Relaxed structures: Rb2PdH6

Biaxial strain was applied to Rb2PdH6 in the (001) plane. Positive strain is tensile. Indices refer to the conventional cell of the ordered crystal (Fm-3m). The atoms and the rest of the lattice relaxed, so that the only stress is the imposed one.

Rb2PdH6 (Fm-3m), relaxed in HSE06 (our DFT code):
{"group": "Fm-3m", "cell": {"a": 8.58}, "sites": [["H", "24e", 0, 0, 0.1893], ["Pd", "4a", 0, 0, 0], ["Rb", "8c", 0.25, 0.25, 0.25]]}

Rb2PdH6 (Fm-3m), relaxed in PBEsol (Quantum ESPRESSO):
{"group": "Fm-3m", "cell": {"a": 8.451}, "sites": [["H", "24e", 0, 0, 0.1933], ["Pd", "4a", 0, 0, 0], ["Rb", "8c", 0.25, 0.25, 0.25]]}

Rb2PdH6 (Fm-3m), relaxed in LDA+SOC (our DFT code):
{"group": "Fm-3m", "cell": {"a": 8.268}, "sites": [["H", "24e", 0, 0, 0.1966], ["Pd", "4a", 0, 0, 0], ["Rb", "8c", 0.25, 0.25, 0.25]]}

Rb2PdH6 (Fm-3m), relaxed in PBEsol0 (our DFT code):
{"group": "Fm-3m", "cell": {"a": 8.445}, "sites": [["H", "24e", 0, 0, 0.1916], ["Pd", "4a", 0, 0, 0], ["Rb", "8c", 0.25, 0.25, 0.25]]}

Rb2PdH6 (Fm-3m), -1% biaxial strain in the (001) plane, relaxed in HSE06 (our DFT code):
{"group": "I4/mmm", "cell": {"a": 6.006, "c": 8.647}, "sites": [["H", "4e", 0, 0, 0.1878], ["H", "8h", 0.1912, 0.1912, 0], ["Pd", "2a", 0, 0, 0], ["Rb", "4d", 0, 0.5, 0.25]]}

Rb2PdH6 (Fm-3m), -1% biaxial strain in the (001) plane, relaxed in PBEsol (Quantum ESPRESSO):
{"group": "I4/mmm", "cell": {"a": 5.916, "c": 8.522}, "sites": [["H", "4e", 0, 0, 0.1916], ["H", "8h", 0.1952, 0.1952, 0], ["Pd", "2a", 0, 0, 0], ["Rb", "4d", 0, 0.5, 0.25]]}

Rb2PdH6 (Fm-3m), -1% biaxial strain in the (001) plane, relaxed in r2SCAN (our DFT code):
{"group": "I4/mmm", "cell": {"a": 5.969, "c": 8.599}, "sites": [["H", "4e", 0, 0, 0.1894], ["H", "8h", 0.193, 0.193, 0], ["Pd", "2a", 0, 0, 0], ["Rb", "4d", 0, 0.5, 0.25]]}

Rb2PdH6 (Fm-3m), -1% biaxial strain in the (001) plane, relaxed in LDA+SOC (our DFT code):
{"group": "I4/mmm", "cell": {"a": 5.788, "c": 8.347}, "sites": [["H", "4e", 0, 0, 0.1946], ["H", "8h", 0.1985, 0.1985, 0], ["Pd", "2a", 0, 0, 0], ["Rb", "4d", 0, 0.5, 0.25]]}

Rb2PdH6 (Fm-3m), -1% biaxial strain in the (001) plane, relaxed in PBEsol0 (our DFT code):
{"group": "I4/mmm", "cell": {"a": 5.912, "c": 8.516}, "sites": [["H", "4e", 0, 0, 0.19], ["H", "8h", 0.1935, 0.1935, 0], ["Pd", "2a", 0, 0, 0], ["Rb", "4d", 0, 0.5, 0.25]]}

Rb2PdH6 (Fm-3m), -0.5% biaxial strain in the (001) plane, relaxed in HSE06 (our DFT code):
{"group": "I4/mmm", "cell": {"a": 6.037, "c": 8.614}, "sites": [["H", "4e", 0, 0, 0.1885], ["H", "8h", 0.1902, 0.1902, 0], ["Pd", "2a", 0, 0, 0], ["Rb", "4d", 0, 0.5, 0.25]]}

Rb2PdH6 (Fm-3m), -0.5% biaxial strain in the (001) plane, relaxed in PBEsol (Quantum ESPRESSO):
{"group": "I4/mmm", "cell": {"a": 5.946, "c": 8.486}, "sites": [["H", "4e", 0, 0, 0.1924], ["H", "8h", 0.1942, 0.1942, 0], ["Pd", "2a", 0, 0, 0], ["Rb", "4d", 0, 0.5, 0.25]]}

Rb2PdH6 (Fm-3m), -0.5% biaxial strain in the (001) plane, relaxed in r2SCAN (our DFT code):
{"group": "I4/mmm", "cell": {"a": 5.999, "c": 8.562}, "sites": [["H", "4e", 0, 0, 0.1902], ["H", "8h", 0.192, 0.192, 0], ["Pd", "2a", 0, 0, 0], ["Rb", "4d", 0, 0.5, 0.25]]}

Rb2PdH6 (Fm-3m), -0.5% biaxial strain in the (001) plane, relaxed in LDA+SOC (our DFT code):
{"group": "I4/mmm", "cell": {"a": 5.817, "c": 8.307}, "sites": [["H", "4e", 0, 0, 0.1956], ["H", "8h", 0.1975, 0.1975, 0], ["Pd", "2a", 0, 0, 0], ["Rb", "4d", 0, 0.5, 0.25]]}

Rb2PdH6 (Fm-3m), -0.5% biaxial strain in the (001) plane, relaxed in PBEsol0 (our DFT code):
{"group": "I4/mmm", "cell": {"a": 5.942, "c": 8.48}, "sites": [["H", "4e", 0, 0, 0.1908], ["H", "8h", 0.1926, 0.1926, 0], ["Pd", "2a", 0, 0, 0], ["Rb", "4d", 0, 0.5, 0.25]]}

Rb2PdH6 (Fm-3m), +0.5% biaxial strain in the (001) plane, relaxed in HSE06 (our DFT code):
{"group": "I4/mmm", "cell": {"a": 6.097, "c": 8.547}, "sites": [["H", "4e", 0, 0, 0.1901], ["H", "8h", 0.1884, 0.1884, 0], ["Pd", "2a", 0, 0, 0], ["Rb", "4d", 0, 0.5, 0.25]]}

Rb2PdH6 (Fm-3m), +0.5% biaxial strain in the (001) plane, relaxed in PBEsol (Quantum ESPRESSO):
{"group": "I4/mmm", "cell": {"a": 6.005, "c": 8.416}, "sites": [["H", "4e", 0, 0, 0.1941], ["H", "8h", 0.1923, 0.1923, 0], ["Pd", "2a", 0, 0, 0], ["Rb", "4d", 0, 0.5, 0.25]]}

Rb2PdH6 (Fm-3m), +0.5% biaxial strain in the (001) plane, relaxed in r2SCAN (our DFT code):
{"group": "I4/mmm", "cell": {"a": 6.059, "c": 8.49}, "sites": [["H", "4e", 0, 0, 0.1919], ["H", "8h", 0.1901, 0.1901, 0], ["Pd", "2a", 0, 0, 0], ["Rb", "4d", 0, 0.5, 0.25]]}

Rb2PdH6 (Fm-3m), +0.5% biaxial strain in the (001) plane, relaxed in LDA+SOC (our DFT code):
{"group": "I4/mmm", "cell": {"a": 5.875, "c": 8.228}, "sites": [["H", "4e", 0, 0, 0.1975], ["H", "8h", 0.1956, 0.1956, 0], ["Pd", "2a", 0, 0, 0], ["Rb", "4d", 0, 0.5, 0.25]]}

Rb2PdH6 (Fm-3m), +0.5% biaxial strain in the (001) plane, relaxed in PBEsol0 (our DFT code):
{"group": "I4/mmm", "cell": {"a": 6.002, "c": 8.41}, "sites": [["H", "4e", 0, 0, 0.1925], ["H", "8h", 0.1907, 0.1907, 0], ["Pd", "2a", 0, 0, 0], ["Rb", "4d", 0, 0.5, 0.25]]}

Rb2PdH6 (Fm-3m), +1% biaxial strain in the (001) plane, relaxed in HSE06 (our DFT code):
{"group": "I4/mmm", "cell": {"a": 6.128, "c": 8.514}, "sites": [["H", "4e", 0, 0, 0.1908], ["H", "8h", 0.1875, 0.1875, 0], ["Pd", "2a", 0, 0, 0], ["Rb", "4d", 0, 0.5, 0.25]]}

Rb2PdH6 (Fm-3m), +1% biaxial strain in the (001) plane, relaxed in PBEsol (Quantum ESPRESSO):
{"group": "I4/mmm", "cell": {"a": 6.035, "c": 8.382}, "sites": [["H", "4e", 0, 0, 0.1949], ["H", "8h", 0.1914, 0.1914, 0], ["Pd", "2a", 0, 0, 0], ["Rb", "4d", 0, 0.5, 0.25]]}

Rb2PdH6 (Fm-3m), +1% biaxial strain in the (001) plane, relaxed in r2SCAN (our DFT code):
{"group": "I4/mmm", "cell": {"a": 6.09, "c": 8.455}, "sites": [["H", "4e", 0, 0, 0.1928], ["H", "8h", 0.1892, 0.1892, 0], ["Pd", "2a", 0, 0, 0], ["Rb", "4d", 0, 0.5, 0.25]]}

Rb2PdH6 (Fm-3m), +1% biaxial strain in the (001) plane, relaxed in LDA+SOC (our DFT code):
{"group": "I4/mmm", "cell": {"a": 5.904, "c": 8.189}, "sites": [["H", "4e", 0, 0, 0.1985], ["H", "8h", 0.1946, 0.1946, 0], ["Pd", "2a", 0, 0, 0], ["Rb", "4d", 0, 0.5, 0.25]]}

Rb2PdH6 (Fm-3m), +1% biaxial strain in the (001) plane, relaxed in PBEsol0 (our DFT code):
{"group": "I4/mmm", "cell": {"a": 6.031, "c": 8.375}, "sites": [["H", "4e", 0, 0, 0.1933], ["H", "8h", 0.1898, 0.1898, 0], ["Pd", "2a", 0, 0, 0], ["Rb", "4d", 0, 0.5, 0.25]]}

Rb2PdH6 (Fm-3m), +1% biaxial strain in the (001) plane, other dimensions held, relaxed in HSE06 (our DFT code):
{"group": "I4/mmm", "cell": {"a": 6.128, "c": 8.58}, "sites": [["H", "4e", 0, 0, 0.1894], ["H", "8h", 0.1875, 0.1875, 0], ["Pd", "2a", 0, 0, 0], ["Rb", "4d", 0, 0.5, 0.25]]}

Rb2PdH6 (Fm-3m), +1% biaxial strain in the (001) plane, other dimensions held, relaxed in PBEsol (Quantum ESPRESSO):
{"group": "I4/mmm", "cell": {"a": 6.035, "c": 8.451}, "sites": [["H", "4e", 0, 0, 0.1934], ["H", "8h", 0.1914, 0.1914, 0], ["Pd", "2a", 0, 0, 0], ["Rb", "4d", 0, 0.5, 0.25]]}

Rb2PdH6 (Fm-3m), +1% biaxial strain in the (001) plane, other dimensions held, relaxed in r2SCAN (our DFT code):
{"group": "I4/mmm", "cell": {"a": 6.09, "c": 8.527}, "sites": [["H", "4e", 0, 0, 0.1912], ["H", "8h", 0.1892, 0.1892, 0], ["Pd", "2a", 0, 0, 0], ["Rb", "4d", 0, 0.5, 0.25]]}

Rb2PdH6 (Fm-3m), +1% biaxial strain in the (001) plane, other dimensions held, relaxed in LDA+SOC (our DFT code):
{"group": "I4/mmm", "cell": {"a": 5.904, "c": 8.267}, "sites": [["H", "4e", 0, 0, 0.1966], ["H", "8h", 0.1947, 0.1947, 0], ["Pd", "2a", 0, 0, 0], ["Rb", "4d", 0, 0.5, 0.25]]}

Rb2PdH6 (Fm-3m), +1% biaxial strain in the (001) plane, other dimensions held, relaxed in PBEsol0 (our DFT code):
{"group": "I4/mmm", "cell": {"a": 6.031, "c": 8.445}, "sites": [["H", "4e", 0, 0, 0.1917], ["H", "8h", 0.1898, 0.1898, 0], ["Pd", "2a", 0, 0, 0], ["Rb", "4d", 0, 0.5, 0.25]]}
